Relaxed structures: P-3m1 CaCd2P2(0001) on P21/c Ba2TiO4(001)

6 cells of CaCd2P2(0001) on 2 of Ba2TiO4(001), with [1-100] along [010]; the film is strained by +3.3% and −5.0% in the plane and +0.8% along its normal. The learned potential PET-MAD placed the film on the substrate, for up to three pairs of terminations. DFT then relaxed up to 6 Å on each side of the interface, with the rest of the substrate held and the rest of the film rigid, and the same atoms of each slab alone.

The interface (32 Ba, 24 Ca, 48 Cd, 64 O, 48 P and 16 Ti atoms), relaxed in r2SCAN+rVV10:
232
Lattice="0 7.6536 0 -12.191 0 0 0 0 61.44" pbc="T T F"
Ba -12.12 3.525 6.866
Ba -6.025 3.525 6.866
O -7.677 1.7 7.274
O -1.581 1.7 7.274
O -10.683 1.336 7.386
O -4.588 1.336 7.386
O -9.591 3.996 7.885
O -3.496 3.996 7.885
Ti -9.234 2.198 8.006
Ti -3.138 2.198 8.006
O -6.742 5.918 7.951
O -0.647 5.918 7.951
Ba -9.338 6.546 8.077
Ba -3.242 6.546 8.077
Ba -6.311 1.068 9.543
Ba -0.216 1.068 9.543
O -12.187 3.618 9.548
O -6.091 3.618 9.548
Ti -6.415 5.392 9.634
Ti -0.319 5.392 9.634
O -9.06 1.499 9.704
O -2.964 1.499 9.704
O -11.006 6.275 10.202
O -4.91 6.275 10.202
O -7.853 5.856 10.664
O -1.757 5.856 10.664
Ba -9.692 3.822 10.929
Ba -3.596 3.822 10.929
Ba -9.459 0.004 12.002
Ba -3.363 0.004 12.002
O -11.251 2.032 12.124
O -5.156 2.032 12.124
O -8.1 2.486 12.629
O -2.005 2.486 12.629
Ti -6.568 1.687 13.215
Ti -0.472 1.687 13.215
Ba -6.735 5.032 13.289
Ba -0.639 5.032 13.289
O -10.148 5.209 13.31
O -4.052 5.209 13.31
O -6.846 7.57 13.371
O -0.75 7.57 13.371
O -9.563 0.083 14.792
O -3.468 0.083 14.792
O -6.261 2.444 14.853
O -0.166 2.444 14.853
Ba -9.674 2.622 14.874
Ba -3.579 2.622 14.874
Ti -9.841 5.966 14.948
Ti -3.746 5.966 14.948
O -8.309 5.168 15.535
O -2.213 5.168 15.535
O -11.253 5.622 16.04
O -5.158 5.622 16.04
Ba -6.951 7.65 16.161
Ba -0.855 7.65 16.161
Ba -6.724 3.823 17.241
Ba -0.628 3.823 17.241
O -8.517 1.795 17.363
O -2.421 1.795 17.363
O -11.461 1.341 17.868
O -5.365 1.341 17.868
Ti -9.928 2.139 18.454
Ti -3.833 2.139 18.454
O -7.413 6.271 18.549
O -1.317 6.271 18.549
Ba -10.095 6.448 18.528
Ba -4 6.448 18.528
O -10.206 3.91 18.61
O -4.111 3.91 18.61
O -6.828 3.744 20.031
O -0.733 3.744 20.031
Ba -6.939 1.205 20.114
Ba -0.844 1.205 20.114
O -9.622 1.383 20.093
O -3.527 1.383 20.093
Ti -7.106 5.514 20.187
Ti -1.011 5.514 20.187
O -11.67 6.312 20.774
O -5.574 6.312 20.774
O -8.518 5.859 21.279
O -2.423 5.859 21.279
Ba -10.311 3.83 21.401
Ba -4.216 3.83 21.401
Ba -10.084 0.003 22.473
Ba -4.017 0 22.485
O -11.95 1.975 22.574
O -5.831 2.05 22.572
O -8.788 2.483 23.154
O -2.681 2.52 23.217
Ti -7.239 1.647 23.645
Ti -1.156 1.633 23.685
Ba -7.382 4.941 23.789
O -10.676 5.33 23.824
O -4.521 5.308 23.806
O -7.5 7.522 23.786
Ba -1.297 4.963 23.939
O -1.535 7.521 23.898
O -6.889 2.275 25.294
O -0.754 2.252 25.319
Ba -10.371 2.705 25.448
Ba -4.328 2.732 25.433
O -10.079 0.145 25.47
O -4.337 0.151 25.506
Ti -10.416 6.018 25.49
Ti -4.519 6.007 25.484
O -8.942 5.107 26.06
O -6.092 5.385 26.139
O -3.024 5.255 26.233
O -11.999 5.575 26.291
Ba -7.481 7.63 26.461
Ba -1.527 7.601 26.52
Cd -7.487 4.683 27.939
Cd -11.619 5.091 28.451
Cd -3.396 5.058 28.465
Cd -9.661 1.02 28.949
Cd -5.365 1.028 28.963
P -7.513 2.385 29.12
P -3.421 2.539 29.105
P -11.558 2.582 29.17
P -9.446 6.189 29.297
P -5.54 6.189 29.331
Cd -1.382 1.183 29.549
P -1.413 6.283 29.585
Ca -9.494 3.716 30.946
Ca -5.505 3.713 30.938
Ca -1.401 3.833 31.077
Ca -7.504 7.321 31.106
Ca -11.464 7.234 31.22
Ca -3.533 7.243 31.22
P -1.404 1.03 32.729
P -9.524 1.027 32.784
P -5.478 1.03 32.78
P -11.547 4.827 32.831
P -7.499 4.837 32.8
P -3.455 4.826 32.828
Cd -11.564 2.361 33.655
Cd -7.5 2.361 33.655
Cd -3.437 2.361 33.655
Cd -9.532 6.188 33.655
Cd -5.468 6.188 33.655
Cd -1.405 6.188 33.655
Cd -9.533 0.981 35.578
Cd -5.469 0.981 35.578
Cd -1.405 0.981 35.578
Cd -11.564 4.808 35.578
Cd -7.501 4.808 35.578
Cd -3.437 4.808 35.578
P -11.564 2.326 36.453
P -7.5 2.326 36.453
P -3.437 2.326 36.453
P -9.532 6.153 36.453
P -5.469 6.153 36.453
P -1.405 6.153 36.453
Ca -9.533 3.584 38.151
Ca -5.469 3.584 38.151
Ca -1.405 3.584 38.151
Ca -11.564 7.411 38.151
Ca -7.501 7.411 38.151
Ca -3.437 7.411 38.151
P -9.532 1.018 39.848
P -5.468 1.018 39.848
P -1.404 1.018 39.848
P -11.564 4.845 39.848
P -7.5 4.845 39.848
P -3.436 4.845 39.848
Cd -11.564 2.361 40.724
Cd -7.5 2.361 40.724
Cd -3.437 2.361 40.724
Cd -9.532 6.188 40.724
Cd -5.468 6.188 40.724
Cd -1.405 6.188 40.724
Cd -9.533 0.981 42.646
Cd -5.469 0.981 42.646
Cd -1.405 0.981 42.646
Cd -11.564 4.808 42.646
Cd -7.501 4.808 42.646
Cd -3.437 4.808 42.646
P -11.564 2.326 43.521
P -7.5 2.326 43.521
P -3.437 2.326 43.521
P -9.532 6.153 43.521
P -5.469 6.153 43.521
P -1.405 6.153 43.521
Ca -9.533 3.584 45.219
Ca -5.469 3.584 45.219
Ca -1.405 3.584 45.219
Ca -11.564 7.411 45.219
Ca -7.501 7.411 45.219
Ca -3.437 7.411 45.219
P -9.532 1.018 46.916
P -5.468 1.018 46.916
P -1.404 1.018 46.916
P -11.564 4.845 46.916
P -7.5 4.845 46.916
P -3.436 4.845 46.916
Cd -11.564 2.361 47.792
Cd -7.5 2.361 47.792
Cd -3.437 2.361 47.792
Cd -9.532 6.188 47.792
Cd -5.468 6.188 47.792
Cd -1.405 6.188 47.792
Cd -9.533 0.981 49.714
Cd -5.469 0.981 49.714
Cd -1.405 0.981 49.714
Cd -11.564 4.808 49.714
Cd -7.501 4.808 49.714
Cd -3.437 4.808 49.714
P -11.564 2.33 50.568
P -7.501 2.33 50.568
P -3.437 2.33 50.568
P -9.533 6.157 50.568
P -5.469 6.157 50.568
P -1.405 6.157 50.568
Ca -9.534 3.601 52.242
Ca -5.47 3.601 52.242
Ca -1.406 3.601 52.242
Ca -11.565 7.428 52.242
Ca -7.502 7.428 52.242
Ca -3.438 7.428 52.242
P -9.535 0.979 54.046
P -5.472 0.979 54.046
P -1.408 0.979 54.046
P -11.567 4.805 54.046
P -7.503 4.805 54.046
P -3.44 4.805 54.046
Cd -11.566 2.335 54.607
Cd -7.503 2.335 54.607
Cd -3.439 2.335 54.607
Cd -9.535 6.162 54.607
Cd -5.471 6.162 54.607
Cd -1.407 6.162 54.607

The strained slab of P-3m1 CaCd2P2(0001) alone (24 Ca, 48 Cd and 48 P atoms), relaxed in r2SCAN+rVV10:
120
Lattice="0 7.6536 0 -12.191 0 0 0 0 40.32" pbc="T T F"
Cd -9.543 1.022 7.205
Cd -5.478 1.021 7.205
Cd -1.415 1.021 7.207
Cd -11.574 4.848 7.205
Cd -7.51 4.848 7.207
Cd -3.447 4.848 7.205
P -11.574 2.372 7.792
P -7.51 2.372 7.792
P -3.447 2.372 7.792
P -9.542 6.199 7.791
P -5.478 6.199 7.791
P -1.415 6.198 7.793
Ca -9.542 3.566 9.581
Ca -5.478 3.565 9.582
Ca -1.415 3.568 9.58
Ca -11.574 7.393 9.582
Ca -7.51 7.394 9.58
Ca -3.447 7.393 9.582
P -9.541 1.017 11.271
P -5.478 1.017 11.271
P -1.414 1.017 11.271
P -11.573 4.844 11.271
P -7.51 4.844 11.271
P -3.446 4.844 11.271
Cd -11.573 2.361 12.133
Cd -7.509 2.361 12.133
Cd -3.446 2.361 12.133
Cd -9.541 6.187 12.133
Cd -5.478 6.187 12.133
Cd -1.414 6.187 12.133
Cd -9.542 0.981 14.056
Cd -5.478 0.981 14.056
Cd -1.414 0.981 14.056
Cd -11.573 4.807 14.056
Cd -7.51 4.807 14.056
Cd -3.446 4.807 14.056
P -11.573 2.325 14.93
P -7.51 2.325 14.93
P -3.446 2.325 14.93
P -9.541 6.152 14.93
P -5.478 6.152 14.93
P -1.414 6.152 14.93
Ca -9.542 3.584 16.628
Ca -5.478 3.584 16.628
Ca -1.414 3.584 16.628
Ca -11.573 7.411 16.628
Ca -7.51 7.411 16.628
Ca -3.446 7.411 16.628
P -9.541 1.017 18.326
P -5.477 1.017 18.326
P -1.413 1.017 18.326
P -11.573 4.844 18.326
P -7.509 4.844 18.326
P -3.445 4.844 18.326
Cd -11.573 2.361 19.201
Cd -7.509 2.361 19.201
Cd -3.446 2.361 19.201
Cd -9.541 6.187 19.201
Cd -5.478 6.187 19.201
Cd -1.414 6.187 19.201
Cd -9.542 0.981 21.124
Cd -5.478 0.981 21.124
Cd -1.414 0.981 21.124
Cd -11.573 4.807 21.124
Cd -7.51 4.807 21.124
Cd -3.446 4.807 21.124
P -11.573 2.325 21.998
P -7.51 2.325 21.998
P -3.446 2.325 21.998
P -9.541 6.152 21.998
P -5.478 6.152 21.998
P -1.414 6.152 21.998
Ca -9.542 3.584 23.696
Ca -5.478 3.584 23.696
Ca -1.414 3.584 23.696
Ca -11.573 7.411 23.696
Ca -7.51 7.411 23.696
Ca -3.446 7.411 23.696
P -9.541 1.017 25.394
P -5.477 1.017 25.394
P -1.413 1.017 25.394
P -11.573 4.844 25.394
P -7.509 4.844 25.394
P -3.445 4.844 25.394
Cd -11.573 2.361 26.269
Cd -7.509 2.361 26.269
Cd -3.446 2.361 26.269
Cd -9.541 6.187 26.269
Cd -5.478 6.187 26.269
Cd -1.414 6.187 26.269
Cd -9.542 0.981 28.192
Cd -5.478 0.981 28.192
Cd -1.414 0.981 28.192
Cd -11.573 4.807 28.192
Cd -7.51 4.807 28.192
Cd -3.446 4.807 28.192
P -11.574 2.33 29.045
P -7.51 2.33 29.045
P -3.446 2.33 29.045
P -9.542 6.157 29.045
P -5.478 6.157 29.045
P -1.415 6.157 29.045
Ca -9.543 3.6 30.72
Ca -5.479 3.6 30.72
Ca -1.415 3.6 30.72
Ca -11.575 7.427 30.72
Ca -7.511 7.427 30.72
Ca -3.447 7.427 30.72
P -9.544 0.978 32.523
P -5.481 0.978 32.523
P -1.417 0.978 32.523
P -11.576 4.805 32.523
P -7.513 4.805 32.523
P -3.449 4.805 32.523
Cd -11.576 2.334 33.085
Cd -7.512 2.334 33.085
Cd -3.448 2.334 33.085
Cd -9.544 6.161 33.085
Cd -5.48 6.161 33.085
Cd -1.417 6.161 33.085
